Relaxed crystal structures

Ag(NH3)Br (P21/m), relaxed in r2SCAN+D4:
{"group": "P2_1/m", "cell": {"a": 4.201, "b": 5.794, "c": 6.746, "beta": 96.55}, "sites": [["Ag", "2e", 0.1562, 0.25, 0.0259], ["N", "2e", 0.9559, 0.25, 0.311], ["H", "2e", 0.1307, 0.25, 0.4286], ["H", "4f", 0.184, 0.6086, 0.6762], ["Br", "2e", 0.5343, 0.25, 0.7566]]}

Li6NBr3 (Fm-3m), relaxed in r2SCAN+D4:
{"group": "Fm-3m", "cell": {"a": 8.923}, "sites": [["N", "4a", 0, 0, 0], ["Br", "4b", 0.5, 0.5, 0.5], ["Br", "8c", 0.25, 0.25, 0.25], ["Li", "24e", 0.2115, 0, 0]]}

Li6NBr2F (Fm-3m), relaxed in r2SCAN+D4:
{"group": "Fm-3m", "cell": {"a": 8.175}, "sites": [["N", "4a", 0, 0, 0], ["F", "4b", 0.5, 0.5, 0.5], ["Br", "8c", 0.25, 0.25, 0.25], ["Li", "24e", 0.2323, 0, 0]]}

Li6NHBr2 (Fm-3m), relaxed in r2SCAN+D4:
{"group": "Fm-3m", "cell": {"a": 8.347}, "sites": [["N", "4a", 0, 0, 0], ["H", "4b", 0.5, 0.5, 0.5], ["Br", "8c", 0.25, 0.25, 0.25], ["Li", "24e", 0.2266, 0, 0]]}

Ge(NH3)Br2 (Cm), relaxed in r2SCAN+D4:
{"group": "Cm", "cell": {"a": 7.892, "b": 8.612, "c": 6.127, "beta": 141.08}, "sites": [["Ge", "2a", 0, 0, 0], ["N", "2a", 0.2605, 0, 0.5302], ["H", "2a", 0.1558, 0, 0.5682], ["H", "4b", 0.3825, 0.0958, 0.6537], ["Br", "4b", 0.2619, 0.2103, 0.0806]]}

Ge(NH3)Br2 (Cm), relaxed in r2SCAN+rVV10:
{"group": "Cm", "cell": {"a": 7.772, "b": 8.599, "c": 6.084, "beta": 141.39}, "sites": [["Ge", "2a", 0, 0, 0], ["N", "2a", 0.2642, 0, 0.5351], ["H", "2a", 0.1561, 0, 0.5709], ["H", "4b", 0.3889, 0.0962, 0.6614], ["Br", "4b", 0.2723, 0.2097, 0.0889]]}

Ge(NH3)Br2 (Cm), relaxed in r2SCAN+D4:
{"group": "Cm", "cell": {"a": 8.62, "b": 7.745, "c": 5.702, "beta": 135.97}, "sites": [["Ge", "2a", 0, 0, 0], ["N", "2a", 0.2046, 0, 0.5177], ["H", "2a", 0.3698, 0, 0.6543], ["H", "4b", 0.1759, 0.1058, 0.5891], ["Br", "4b", 0.2211, 0.2444, 0.077]]}

Hg(NH2)Br (Pmma), relaxed in r2SCAN+D4:
{"group": "Pmma", "cell": {"a": 6.822, "b": 4.517, "c": 5.371}, "sites": [["Hg", "2a", 0, 0, 0], ["N", "2e", 0.25, 0, 0.2245], ["H", "4k", 0.25, 0.1806, 0.3396], ["Br", "2f", 0.25, 0.5, 0.7173]]}
